Relaxed structures from a DFT study of interstitial H near the interface of SiO2 on Si0.75Ge0.25(110) strained to Si

They can include metastable forms and reference structures, such as a clean host or a free molecule. Learned potentials proposed many of the starting structures, and made any amorphous part.

A periodic cell (Ge24H7O73Si128, charge +1), relaxed in HSE06:
232
Lattice="10.8886 0 0 0 11.5491 0 -0.1192 0.8476 31.2664" pbc="T T T"
Si 1.495 4.063 0.606
Si 1.486 7.881 0.589
Si 1.533 0.313 0.681
Si 7.945 2.16 0.678
Si 2.851 6 0.714
Si 7.971 6.078 0.65
Si 2.748 9.864 0.724
Si 2.918 2.203 0.835
Si 8.053 9.948 0.819
Si 6.618 0.23 0.874
Si 6.695 4.133 0.859
Si 6.71 8.028 0.86
Si 0.004 0.293 2.526
Si 9.497 2.19 2.491
Si 0.004 4.111 2.491
Si 9.495 6.019 2.475
Ge 0.017 7.945 2.519
Si 9.535 9.918 2.619
Si 4.021 6.044 2.739
Si 3.992 9.894 2.717
Si 5.347 0.239 2.805
Si 4.068 2.181 2.83
Ge 5.411 4.129 2.83
Ge 5.396 7.987 2.813
Si 8.155 2.185 4.484
Si 1.282 4.157 4.508
Si 8.206 6.043 4.504
Si 1.235 0.263 4.557
Si 6.787 0.278 4.631
Si 2.66 6.045 4.62
Si 1.292 7.939 4.586
Ge 2.639 9.895 4.649
Ge 8.189 9.894 4.609
Ge 2.607 2.195 4.665
Si 6.865 4.13 4.675
Si 6.827 7.938 4.688
Si 10.847 0.239 6.519
Ge 9.463 2.164 6.492
Ge 10.862 4.147 6.507
Si 4.078 6.041 6.513
Si 9.498 6.088 6.47
Si 10.862 7.977 6.535
Si 5.455 0.249 6.567
Ge 4.078 2.204 6.602
Si 5.467 4.144 6.56
Si 5.43 7.967 6.579
Si 4.08 9.892 6.571
Si 9.512 9.883 6.586
Ge 8.117 6.062 8.421
Ge 1.344 0.264 8.476
Si 6.788 0.261 8.492
Si 2.698 2.219 8.538
Si 8.117 2.186 8.472
Si 1.333 4.104 8.486
Si 6.77 4.1 8.494
Ge 2.712 6.049 8.477
Si 1.335 7.995 8.464
Si 6.744 8.006 8.529
Si 2.734 9.87 8.503
Si 8.141 9.895 8.497
Si 9.483 2.186 10.391
Si -0.018 4.083 10.407
Si 4.073 6.087 10.43
Ge 9.542 6.063 10.392
Si 0.013 8.022 10.418
Si 9.509 9.899 10.408
Ge 5.398 11.813 10.443
Si 10.847 11.819 10.436
Si 4.006 2.201 10.467
Ge 5.409 4.124 10.456
Si 5.423 7.987 10.48
Si 4.03 9.86 10.469
Si 8.126 2.193 12.314
Si 1.313 4.101 12.345
Ge 2.667 6.068 12.348
Si 2.669 2.188 12.39
Si 6.778 4.094 12.406
Ge 8.129 6.056 12.374
Si 1.301 8.025 12.394
Si 6.738 7.995 12.433
Si 2.7 9.902 12.412
Ge 8.156 9.9 12.378
Si 1.338 11.805 12.353
Si 6.771 11.836 12.396
Ge 9.515 2.219 14.243
Si 4.05 2.173 14.291
Si 5.416 4.073 14.316
Si 0.001 4.157 14.286
Ge 4.096 6.071 14.323
Si 9.527 6.069 14.293
Si -0.034 7.985 14.338
Ge 0.009 11.782 14.341
Si 5.41 11.829 14.312
Si 5.418 8.041 14.39
Si 4.025 9.926 14.379
Si 9.478 9.867 14.365
Si 1.455 4.103 16.135
Si 2.773 2.172 16.246
Si 6.734 4.096 16.245
Ge 8.064 6.065 16.173
Si 8.067 9.914 16.247
Si 6.742 11.829 16.243
Ge 8.188 2.195 16.257
Si 2.722 6.038 16.256
Ge 1.305 7.979 16.343
Si 1.349 11.856 16.327
Si 6.68 8.028 16.387
Si 2.703 9.932 16.363
Si 0.178 4.204 18.04
Si 9.509 5.949 18.02
Si 9.406 9.983 18.146
Si 4.109 2.189 18.192
Si 9.659 2.337 18.158
Si 5.441 4.113 18.209
Si 4.027 5.986 18.193
Si 10.653 7.985 18.219
Si -0.041 11.827 18.247
Si 5.44 11.804 18.2
Si 5.261 7.954 18.359
Si 3.982 9.986 18.37
O 8.593 5.518 19.328
H 3.189 2.185 19.368
O 8.64 2.765 19.383
O 1.021 4.352 19.467
O 8.523 10.114 19.541
O 6.425 11.744 19.525
O 6.386 4.109 19.569
O 3.11 5.963 19.561
O 0.831 11.606 19.636
O 6.042 7.696 19.816
O 3.097 10.279 19.754
Si 7.963 4.143 19.901
Si 1.891 5.344 20.402
Si 7.428 10.877 20.434
Si 0.26 7.928 20.494
Si 1.742 10.649 20.562
O 1.012 6.568 20.984
O 1.039 9.265 21.004
H 9.832 7.949 21.162
Si 6.084 8.237 21.323
O 6.655 9.743 21.297
O 8.266 4.168 21.465
O 8.102 11.898 21.495
O 2.449 4.513 21.664
O 4.615 8.312 22.034
O 1.919 11.436 21.974
O 6.935 7.268 22.329
O 4.916 3.98 22.531
O 3.053 2.106 22.579
Si 3.325 3.701 22.708
O 6.608 2.042 22.938
Si 8.693 4.637 22.918
Si 7.683 0.852 22.965
O 9.149 6.197 23.021
Si 2.019 1.007 23.117
O 9.919 3.742 23.448
Si 6.066 3.429 23.541
Si 8.066 7.305 23.497
O 0.644 1.685 23.616
Si 4.456 8.371 23.632
O 8.405 8.899 23.683
O 6.972 11.192 23.741
O 8.996 1.277 23.787
O 7.324 4.416 23.777
O 3.198 9.326 24.042
Si 10.158 2.319 24.17
O 2.93 4.062 24.247
O 4.073 6.906 24.209
O 5.798 8.975 24.32
Si 7.218 9.768 24.412
O 2.57 11.813 24.481
H 0.306 9.592 24.755
O 5.337 3.246 24.985
O 7.781 6.885 25.055
Si 2.605 10.356 25.094
O 0.941 9.895 25.418
Si 3.909 3.788 25.516
Si 3.579 6.665 25.735
O 10.103 2.554 25.777
O 1.966 6.864 25.863
O 7.647 10.046 25.945
O 10.256 7.072 26.111
O 8.957 4.861 26.299
O 4.036 5.219 26.268
Si 8.745 6.456 26.284
H 0.832 9.412 26.32
O 3.281 2.686 26.491
H 6.376 12.201 26.482
O 4.294 7.821 26.583
O 3.113 10.174 26.594
Si 9.448 3.463 26.95
Si 0.762 7.029 26.92
Si 6.783 10.906 27.03
Si 4.168 9.198 27.393
O 5.519 10.009 27.416
O 8.122 7.049 27.644
O 0.912 8.527 27.599
O 8.175 2.781 27.682
O 1.402 1.404 27.81
Si 2.678 2.378 27.944
O 10.519 3.734 28.129
O 0.864 5.992 28.117
O 7.574 11.089 28.41
O 2.203 3.77 28.626
O 9.941 12.12 28.609
O 9.709 9.532 28.715
O 3.758 1.587 28.846
Si 0.807 4.553 28.857
O 7.452 4.954 28.938
O 3.8 8.77 28.9
Si 7.492 3.358 29.04
Si 7.435 6.548 29.019
Si 0.389 9.266 28.989
O 1.179 10.671 29.045
Si 0.614 12.195 28.992
O 5.959 2.885 29.121
O 5.91 7.099 29.096
Si 8.979 10.926 29.128
Si 4.763 7.909 29.908
Si 4.809 2.127 29.951
O 8.317 7.008 30.305
O 0.76 1.349 30.428
O 8.339 2.915 30.353
O 0.554 4.798 30.424
O 0.626 8.491 30.367
O 3.804 6.892 30.709
O 8.857 10.946 30.722
O 5.501 0.95 30.807
O 3.98 3.098 30.936
O 5.506 8.956 30.876
H 3.578 10.765 30.855
H 5.618 5.008 30.995

A periodic cell (Ge24H7O73Si128, net moment 1 μB), relaxed in HSE06:
232
Lattice="10.8886 0 0 0 11.5491 0 -0.1192 0.8476 31.2664" pbc="T T T"
Si 1.512 4.099 0.559
Si 7.965 6.084 0.643
Si 1.505 0.327 0.656
Si 7.935 2.17 0.657
Si 2.862 6.044 0.688
Si 1.467 7.907 0.671
Si 2.731 9.885 0.735
Si 2.906 2.21 0.797
Si 8.058 9.94 0.823
Si 6.628 0.227 0.872
Si 6.685 4.141 0.856
Si 6.703 8.036 0.856
Si 0.002 0.308 2.524
Si 9.497 2.208 2.473
Si 0.018 4.126 2.465
Si 9.493 6.027 2.474
Ge 0.013 7.955 2.585
Si 9.538 9.93 2.627
Si 4.025 6.051 2.723
Si 3.991 9.91 2.717
Si 5.347 0.254 2.801
Si 4.052 2.188 2.806
Ge 5.406 4.131 2.83
Ge 5.391 7.996 2.81
Si 8.161 2.197 4.476
Si 1.282 4.166 4.496
Si 8.204 6.047 4.503
Si 1.234 0.273 4.555
Si 6.786 0.294 4.629
Si 2.666 6.05 4.612
Si 1.298 7.946 4.622
Ge 8.185 9.907 4.61
Ge 2.609 2.204 4.656
Si 6.862 4.134 4.675
Si 6.827 7.946 4.682
Ge 2.643 9.906 4.653
Si 10.85 0.246 6.519
Ge 9.466 2.171 6.487
Ge -0.021 4.154 6.501
Si 4.082 6.045 6.508
Si 9.498 6.093 6.471
Si 5.459 0.26 6.568
Ge 4.077 2.211 6.598
Si 5.471 4.148 6.563
Si 5.434 7.973 6.577
Si 10.863 7.983 6.559
Si 4.085 9.901 6.573
Si 9.512 9.891 6.587
Ge 8.123 6.065 8.425
Ge 1.347 0.268 8.476
Si 6.792 0.267 8.494
Si 2.702 2.223 8.537
Si 8.124 2.191 8.473
Si 1.336 4.108 8.485
Si 6.775 4.103 8.498
Ge 2.718 6.053 8.476
Si 1.339 8 8.481
Si 6.748 8.009 8.529
Si 2.741 9.874 8.507
Si 8.145 9.9 8.501
Si 9.489 2.188 10.394
Si -0.011 4.085 10.411
Si 4.078 6.089 10.431
Ge 9.547 6.064 10.399
Si 0.02 8.024 10.433
Si 9.514 9.901 10.414
Si -0.035 11.821 10.439
Ge 5.405 11.815 10.447
Si 4.011 2.203 10.469
Ge 5.416 4.125 10.461
Si 5.431 7.988 10.481
Si 4.037 9.861 10.473
Si 8.135 2.193 12.319
Si 1.321 4.101 12.35
Si 2.678 2.187 12.394
Si 6.785 4.093 12.412
Ge 2.676 6.067 12.352
Ge 8.138 6.054 12.384
Si 1.309 8.024 12.406
Si 6.745 7.993 12.435
Si 2.71 9.901 12.418
Ge 8.164 9.899 12.387
Si 1.347 11.804 12.355
Si 6.778 11.836 12.402
Ge 9.526 2.217 14.248
Si 4.058 2.17 14.297
Si 5.425 4.071 14.325
Si 0.014 4.154 14.295
Ge 4.103 6.068 14.33
Si 9.536 6.065 14.305
Ge 0.02 11.779 14.344
Si 5.42 11.826 14.32
Si -0.024 7.981 14.352
Si 5.429 8.037 14.392
Si 4.034 9.921 14.386
Si 9.488 9.863 14.375
Si 1.465 4.098 16.149
Ge 8.08 6.056 16.191
Si 6.759 11.826 16.248
Si 2.783 2.167 16.253
Ge 8.206 2.193 16.266
Si 6.746 4.089 16.253
Si 2.732 6.035 16.265
Si 8.08 9.909 16.259
Si 1.361 11.848 16.328
Ge 1.307 7.972 16.363
Si 6.693 8.021 16.385
Si 2.714 9.922 16.371
Si 9.521 5.937 18.047
Si 0.198 4.197 18.065
Si 4.122 2.178 18.199
Si 9.677 2.328 18.172
Si 5.453 4.102 18.219
Si 4.045 5.982 18.2
Si 10.658 7.976 18.248
Si 9.411 9.976 18.168
Si -0.027 11.814 18.25
Si 5.456 11.794 18.203
Si 5.29 7.944 18.362
Si 4.004 9.975 18.373
O 8.608 5.495 19.35
H 3.201 2.173 19.373
O 8.648 2.749 19.388
O 1.05 4.343 19.483
O 6.432 11.729 19.527
O 6.399 4.093 19.574
O 3.123 5.962 19.559
O 8.535 10.127 19.56
O 0.862 11.589 19.615
O 3.131 10.284 19.748
O 6.108 7.681 19.787
Si 7.973 4.121 19.928
Si 1.922 5.335 20.426
Si 0.291 7.927 20.524
Si 7.425 10.868 20.461
Si 1.778 10.657 20.571
O 1.035 6.557 20.994
O 1.088 9.259 20.983
H 9.868 7.955 21.194
Si 6.128 8.189 21.316
O 6.654 9.716 21.294
O 8.265 4.129 21.489
O 8.069 11.902 21.518
O 2.503 4.513 21.675
O 1.96 11.47 21.943
O 4.651 8.198 21.992
O 7.016 7.222 22.283
O 3.082 2.105 22.591
O 4.949 3.97 22.581
Si 3.354 3.688 22.742
Si 8.723 4.597 22.942
Si 7.695 0.831 23.015
O 6.597 2.003 23.03
O 9.191 6.153 23.014
Si 2.074 0.979 23.156
O 9.965 3.716 23.446
Si 8.117 7.275 23.487
O 0.698 1.683 23.638
Si 6.081 3.412 23.609
Si 4.472 8.328 23.596
O 8.442 8.864 23.664
O 9.027 1.283 23.777
O 7.367 4.373 23.818
O 7.032 11.152 23.793
O 3.262 9.306 23.959
Si 10.207 2.294 24.18
O 4.109 6.87 24.217
O 5.854 8.892 24.23
O 2.937 4.058 24.271
Si 7.246 9.699 24.413
O 2.671 11.777 24.463
H 0.451 9.123 24.766
O 0.829 10.002 24.782
O 7.847 6.852 25.049
Si 2.413 10.255 24.954
O 5.34 3.281 25.052
Si 3.894 3.808 25.562
O 10.122 2.554 25.785
Si 3.612 6.708 25.753
O 2.012 6.975 25.871
O 7.581 9.9 25.977
H 9.938 11.272 26.033
O 10.3 7.156 26.144
O 9.07 4.891 26.346
O 4.002 5.242 26.31
Si 8.818 6.485 26.294
O 3.256 2.697 26.527
O 2.885 10.015 26.489
H 6.69 12.252 26.468
O 4.388 7.849 26.58
Si 9.471 3.453 26.962
Si 0.814 7.051 26.951
Si 6.78 10.891 26.993
O 5.315 10.286 27.203
Si 4.086 9.275 27.282
O 8.146 2.813 27.649
O 8.138 7.044 27.645
O 1.387 1.322 27.83
O 0.897 5.787 27.921
O 1.01 8.328 27.904
Si 2.661 2.299 27.96
O 10.496 3.61 28.206
O 7.501 10.899 28.436
O 9.88 12.056 28.61
O 2.189 3.649 28.722
O 9.696 9.453 28.737
Si 0.808 4.478 28.836
O 3.866 8.883 28.841
O 3.762 1.515 28.85
O 7.392 4.964 28.945
Si 7.47 3.369 29.014
Si 7.431 6.56 29.007
Si 0.556 12.139 29.001
O 5.949 2.856 29.106
O 5.924 7.148 29.096
Si 0.367 9.203 29.08
Si 8.939 10.832 29.114
O 1.126 10.631 29.155
Si 4.811 2.085 29.936
Si 4.768 7.993 29.856
O 8.319 2.932 30.335
O 8.315 6.993 30.307
O 0.687 1.34 30.429
O 0.564 4.863 30.386
O 0.492 8.532 30.541
O 3.78 6.993 30.663
O 8.833 10.908 30.716
O 5.518 0.926 30.808
O 3.997 3.062 30.933
O 5.513 9.001 30.872
H 3.561 10.753 30.866
H 5.588 5.03 31.01

A periodic cell (Ge24H7O73Si128, charge -1), relaxed in HSE06:
232
Lattice="10.8886 0 0 0 11.5491 0 -0.1192 0.8476 31.2664" pbc="T T T"
Si 1.421 4.111 0.516
Si 1.428 0.342 0.637
Si 7.896 6.152 0.65
Si 7.864 2.227 0.698
Si 2.792 6.061 0.652
Si 1.41 7.931 0.662
Si 2.671 9.912 0.733
Si 2.805 2.233 0.824
Si 8.005 9.983 0.796
Si 6.573 0.272 0.875
Si 6.621 4.201 0.871
Si 6.627 8.096 0.857
Si 10.827 0.329 2.516
Si 9.444 2.239 2.49
Si 10.849 4.16 2.452
Si 9.433 6.06 2.475
Ge 10.848 7.983 2.579
Si 9.476 9.954 2.614
Si 3.962 6.069 2.699
Si 3.934 9.935 2.715
Si 5.295 0.274 2.805
Si 3.997 2.209 2.811
Ge 5.349 4.159 2.844
Ge 5.328 8.02 2.814
Si 1.187 0.291 4.545
Si 8.117 2.216 4.488
Si 1.239 4.186 4.482
Si 8.159 6.065 4.506
Si 6.742 0.311 4.629
Si 2.622 6.069 4.6
Si 1.253 7.964 4.615
Ge 8.138 9.921 4.604
Ge 2.564 2.221 4.663
Si 6.816 4.152 4.681
Si 6.778 7.961 4.679
Ge 2.596 9.925 4.653
Si 10.816 0.254 6.514
Ge 9.434 2.181 6.491
Ge 10.838 4.163 6.496
Si 4.048 6.054 6.497
Si 9.465 6.101 6.468
Si 5.428 0.268 6.571
Ge 4.044 2.219 6.599
Si 5.438 4.158 6.572
Si 5.401 7.981 6.578
Si 10.83 7.991 6.557
Si 4.052 9.909 6.566
Si 9.478 9.898 6.578
Ge 8.103 6.064 8.428
Ge 1.325 0.267 8.469
Si 6.773 0.267 8.492
Si 2.682 2.222 8.542
Si 8.104 2.192 8.48
Si 1.315 4.107 8.479
Si 6.753 4.103 8.501
Ge 2.697 6.052 8.472
Si 1.317 7.999 8.475
Si 6.728 8.009 8.524
Si 2.72 9.874 8.501
Si 8.127 9.899 8.499
Si 9.481 2.18 10.396
Si -0.017 4.075 10.411
Si 4.07 6.08 10.424
Ge 9.538 6.054 10.396
Si 0.011 8.014 10.433
Si 9.505 9.892 10.41
Si 10.846 11.812 10.438
Si 4.004 2.193 10.468
Ge 5.408 4.117 10.47
Si 5.425 7.979 10.48
Si 4.03 9.852 10.458
Ge 5.4 11.806 10.45
Si 8.14 2.177 12.328
Si 1.327 4.081 12.346
Si 1.351 11.788 12.349
Si 2.686 2.168 12.398
Si 6.787 4.075 12.419
Ge 2.682 6.049 12.351
Ge 8.142 6.034 12.387
Si 1.312 8.005 12.403
Si 6.751 7.974 12.43
Si 2.714 9.882 12.401
Ge 8.17 9.882 12.39
Si 6.783 11.82 12.402
Si 4.073 2.145 14.302
Ge 9.537 2.193 14.257
Si 5.445 4.043 14.342
Si 0.034 4.125 14.295
Ge 4.12 6.04 14.323
Si 9.556 6.032 14.299
Ge 0.037 11.758 14.343
Si 5.439 11.802 14.325
Si -0.009 7.952 14.354
Si 5.451 8.006 14.391
Si 9.508 9.839 14.373
Si 4.055 9.892 14.353
Si 1.486 4.068 16.151
Ge 8.123 6.006 16.194
Si 2.809 2.138 16.263
Ge 8.241 2.158 16.292
Si 6.771 4.051 16.275
Si 2.761 6.001 16.261
Si 2.736 9.886 16.319
Si 8.114 9.877 16.26
Si 1.385 11.817 16.324
Si 6.787 11.793 16.254
Ge 1.327 7.936 16.364
Si 6.749 7.974 16.369
Si 0.243 4.16 18.087
Si 9.558 5.896 18.064
Si 4.153 2.133 18.213
Si 9.72 2.291 18.211
Si 4.091 5.947 18.189
Si 9.439 9.938 18.18
Si 5.484 11.745 18.21
Si 5.494 4.058 18.26
Si 5.362 7.889 18.337
Si 10.691 7.937 18.264
Si 4.067 9.886 18.277
Si 0.014 11.764 18.262
H 3.223 2.118 19.377
O 8.683 2.726 19.406
O 8.631 5.464 19.352
O 1.134 4.305 19.474
O 3.138 5.998 19.518
O 6.453 11.682 19.529
O 6.445 4.059 19.606
O 3.138 10.056 19.614
O 8.551 10.096 19.553
O 0.948 11.502 19.579
O 6.13 7.665 19.789
Si 8.021 4.095 19.983
Si 1.999 5.303 20.425
Si 0.329 7.865 20.547
Si 1.875 10.543 20.508
Si 7.463 10.852 20.485
O 1.078 6.494 21.006
O 1.111 9.206 20.995
H 9.896 7.881 21.194
Si 6.154 8.169 21.328
O 6.699 9.688 21.301
O 8.354 4.127 21.526
O 8.125 11.894 21.502
O 2.679 4.492 21.619
O 2.308 11.358 21.793
O 4.673 8.203 21.993
O 7.037 7.184 22.277
O 3.235 2.056 22.501
O 5.095 3.91 22.588
Si 3.494 3.626 22.697
Si 2.094 0.968 22.92
O 0.643 1.602 22.923
Si 8.851 4.542 23.006
Si 7.904 0.811 23.054
O 6.797 1.991 23.114
O 9.242 6.134 23.063
O 10.097 3.685 23.474
Si 8.131 7.227 23.496
Si 4.473 8.376 23.595
O 9.278 1.151 23.739
Si 6.214 3.382 23.656
O 8.469 8.816 23.658
O 7.15 11.134 23.775
O 7.466 4.38 23.858
O 3.277 9.375 23.942
Si 10.482 2.224 24.206
O 3.036 4.013 24.209
O 4.064 6.926 24.212
O 5.869 8.919 24.219
Si 7.294 9.684 24.398
O 2.526 11.834 24.351
H 0.455 9.079 24.776
O 0.792 9.973 24.755
Si 2.362 10.323 24.888
H 0.795 2.257 25.073
O 5.418 3.286 25.08
O 7.79 6.859 25.057
Si 3.948 3.803 25.532
O 9.581 2.526 25.712
Si 3.559 6.718 25.737
O 1.95 6.931 25.873
O 7.605 9.883 25.974
O 10.232 7.194 26.155
O 3.998 5.255 26.265
Si 8.744 6.53 26.325
O 2.856 10.105 26.435
H 6.699 12.247 26.423
O 3.301 2.714 26.524
O 8.958 4.96 26.481
O 4.288 7.873 26.591
Si 9.281 3.437 26.939
Si 0.748 7.047 26.947
Si 6.775 10.887 26.949
O 5.304 10.286 27.145
Si 4.03 9.333 27.236
O 7.978 2.879 27.744
O 8.058 7.147 27.657
O 1.376 1.321 27.799
Si 2.631 2.326 27.922
O 0.771 5.798 27.941
O 0.988 8.33 27.896
O 10.412 3.552 28.14
O 7.461 10.899 28.419
O 9.848 12.06 28.573
O 2.108 3.667 28.667
O 9.665 9.466 28.729
Si 0.691 4.441 28.782
O 3.814 8.985 28.818
O 3.714 1.563 28.862
O 7.336 5.072 29.045
Si 7.373 6.665 29.022
Si 0.524 12.155 28.959
Si 7.376 3.475 29.091
O 5.862 7.243 29.11
Si 0.338 9.217 29.056
O 1.093 10.646 29.14
Si 8.902 10.848 29.086
O 5.845 3.007 29.223
Si 4.688 8.08 29.838
Si 4.725 2.147 29.967
O 8.254 7.114 30.326
O 0.641 1.35 30.401
O 8.254 3.01 30.39
O 0.471 4.809 30.359
O 0.45 8.556 30.529
O 3.693 7.062 30.624
O 8.783 10.938 30.695
O 5.448 0.983 30.826
O 5.413 9.063 30.898
H 3.5 10.794 30.866
O 3.888 3.097 30.967
H 5.498 5.077 31.049

A periodic cell (Ge24H7O73Si128, charge -1), relaxed in HSE06:
232
Lattice="10.8886 0 0 0 11.5491 0 -0.1192 0.8476 31.2664" pbc="T T T"
Si 1.503 4.102 0.543
Si 7.965 6.094 0.628
Si 1.473 7.913 0.629
Si 1.524 0.337 0.652
Si 7.939 2.168 0.659
Si 2.855 6.039 0.692
Si 2.739 9.889 0.72
Si 2.912 2.226 0.798
Si 6.695 4.144 0.847
Si 6.693 8.039 0.833
Si 8.052 9.944 0.8
Si 6.623 0.232 0.869
Si 0.005 0.306 2.514
Si 9.499 2.206 2.473
Si 0.014 4.128 2.453
Si 9.493 6.034 2.462
Ge 0.019 7.959 2.555
Si 9.534 9.93 2.609
Si 4.019 6.056 2.726
Si 3.991 9.913 2.708
Si 5.344 0.258 2.799
Si 4.058 2.198 2.806
Ge 5.411 4.141 2.822
Ge 5.392 8 2.798
Si 1.234 0.274 4.546
Si 8.16 2.199 4.471
Si 1.28 4.169 4.486
Si 8.207 6.052 4.492
Si 6.786 0.295 4.623
Ge 2.608 2.207 4.649
Si 2.663 6.053 4.612
Si 1.294 7.949 4.605
Ge 2.642 9.906 4.644
Ge 8.188 9.909 4.598
Si 6.864 4.14 4.668
Si 6.827 7.949 4.672
Si 10.85 0.247 6.511
Ge 9.465 2.172 6.481
Ge -0.021 4.156 6.492
Si 4.081 6.047 6.505
Si 9.498 6.096 6.461
Si -0.025 7.985 6.547
Si 5.459 0.26 6.561
Ge 4.077 2.212 6.591
Si 5.472 4.15 6.556
Si 5.435 7.975 6.568
Si 4.084 9.901 6.565
Si 9.511 9.892 6.578
Ge 8.123 6.066 8.416
Ge 1.347 0.269 8.469
Si 6.791 0.267 8.487
Si 2.703 2.224 8.531
Si 8.124 2.192 8.466
Si 1.335 4.109 8.476
Si 6.774 4.104 8.491
Ge 2.718 6.054 8.472
Si 1.338 8 8.471
Si 6.747 8.01 8.521
Si 2.741 9.875 8.5
Si 8.146 9.9 8.493
Si 9.488 2.188 10.387
Si -0.011 4.085 10.403
Si 4.077 6.089 10.428
Ge 9.546 6.064 10.39
Si 0.02 8.023 10.425
Si 9.513 9.901 10.406
Si -0.035 11.82 10.432
Ge 5.405 11.815 10.44
Si 4.01 2.203 10.463
Ge 5.417 4.126 10.457
Si 5.431 7.989 10.475
Si 4.035 9.861 10.467
Si 8.134 2.192 12.312
Si 1.32 4.101 12.342
Ge 2.677 6.067 12.35
Si 1.345 11.803 12.349
Si 2.677 2.186 12.388
Si 6.784 4.093 12.408
Ge 8.138 6.054 12.377
Si 1.307 8.023 12.401
Si 6.744 7.992 12.431
Si 2.709 9.899 12.412
Ge 8.165 9.898 12.381
Si 6.777 11.835 12.395
Ge 9.527 2.216 14.239
Si 4.058 2.168 14.292
Si 5.425 4.069 14.322
Si 0.014 4.154 14.286
Ge 4.102 6.066 14.329
Si 9.536 6.065 14.297
Si -0.021 7.98 14.35
Ge 0.02 11.777 14.338
Si 5.419 11.823 14.312
Si 5.428 8.036 14.39
Si 4.031 9.919 14.382
Si 9.487 9.86 14.371
Si 1.466 4.096 16.139
Si 2.784 2.164 16.249
Ge 8.076 6.057 16.179
Si 6.76 11.823 16.236
Ge 8.206 2.189 16.256
Si 6.746 4.087 16.25
Si 2.732 6.034 16.266
Si 8.079 9.903 16.254
Si 1.359 11.846 16.323
Ge 1.304 7.971 16.367
Si 6.685 8.019 16.387
Si 2.715 9.922 16.371
Si 9.521 5.936 18.031
Si 0.193 4.191 18.052
Si 4.126 2.176 18.194
Si 9.676 2.32 18.163
Si 5.455 4.102 18.222
Si 4.041 5.978 18.206
Si 9.411 9.965 18.164
Si -0.029 11.803 18.247
Si 5.466 11.794 18.196
Si 10.66 7.967 18.257
Si 5.281 7.944 18.376
Si 4.006 9.982 18.377
O 8.594 5.493 19.318
H 3.202 2.166 19.364
O 8.639 2.749 19.363
O 1.046 4.331 19.462
O 8.531 10.114 19.547
O 6.457 11.739 19.502
O 6.4 4.09 19.574
O 3.114 5.943 19.556
O 0.864 11.574 19.597
O 3.144 10.317 19.742
O 6.091 7.683 19.794
Si 7.977 4.122 19.924
Si 1.915 5.311 20.427
Si 0.297 7.918 20.543
Si 7.429 10.867 20.456
Si 1.785 10.662 20.58
O 1.122 9.242 20.943
O 1.023 6.531 20.983
H 9.871 7.966 21.199
Si 6.106 8.199 21.333
O 6.633 9.728 21.269
O 8.309 4.135 21.47
O 8.087 11.897 21.502
O 2.485 4.466 21.657
O 1.94 11.484 21.932
O 4.632 8.216 21.993
O 7.017 7.231 22.266
O 4.934 3.958 22.544
O 3.085 2.072 22.616
Si 3.344 3.653 22.739
Si 8.731 4.616 22.937
Si 7.702 0.841 22.998
O 6.595 2.008 22.96
O 9.181 6.173 22.999
Si 2.068 0.942 23.2
O 9.974 3.748 23.454
Si 8.114 7.301 23.484
O 0.695 1.708 23.615
Si 6.077 3.405 23.564
Si 4.44 8.369 23.609
O 8.42 8.887 23.646
O 9.014 1.337 23.752
O 7.355 4.375 23.774
O 7.04 11.175 23.785
O 3.263 9.34 23.985
Si 10.215 2.312 24.174
O 4.131 6.884 24.208
O 5.855 8.909 24.206
O 2.944 4.062 24.259
Si 7.238 9.718 24.41
O 2.635 11.741 24.487
O 5.349 3.258 25.009
O 7.828 6.86 25.035
O 0.785 9.786 24.957
Si 2.262 10.193 25.001
Si 3.918 3.811 25.537
Si 3.63 6.705 25.738
O 10.126 2.58 25.777
H 10.304 10.984 25.765
O 2.032 6.912 25.861
O 7.539 9.913 25.98
O 10.277 7.122 26.139
H 9.824 11.481 26.072
O 8.997 4.885 26.335
O 4.059 5.237 26.282
Si 8.799 6.489 26.279
O 3.286 2.71 26.517
O 2.962 10.063 26.514
H 6.519 12.211 26.46
O 4.394 7.827 26.598
Si 9.468 3.472 26.949
Si 0.813 7.11 26.887
Si 6.741 10.875 27.016
Si 4.069 9.248 27.307
O 5.371 10.167 27.408
O 8.112 7.049 27.634
O 8.165 2.803 27.663
O 1.397 1.369 27.828
Si 2.669 2.343 27.943
O 0.886 5.873 27.935
O 1.02 8.375 27.859
O 10.5 3.666 28.183
O 7.54 11.001 28.415
O 9.906 12.113 28.645
O 2.197 3.706 28.686
O 9.71 9.497 28.731
Si 0.814 4.542 28.798
O 3.759 1.561 28.857
O 3.796 8.798 28.863
Si 7.497 3.365 29.02
O 7.434 4.961 28.977
Si 7.436 6.56 29
Si 0.388 9.236 29.033
Si 0.586 12.172 28.994
O 5.969 2.873 29.129
O 5.92 7.113 29.121
Si 8.964 10.88 29.099
O 1.146 10.664 29.163
Si 4.813 2.111 29.936
Si 4.75 7.959 29.854
O 8.337 2.92 30.35
O 8.32 7.013 30.301
O 0.728 1.372 30.429
O 0.571 4.874 30.373
O 0.513 8.549 30.5
O 3.809 6.945 30.706
O 8.834 10.926 30.71
O 5.502 0.943 30.817
O 4.007 3.09 30.944
O 5.493 8.989 30.863
H 3.582 10.764 30.863
H 5.594 5.024 31.008
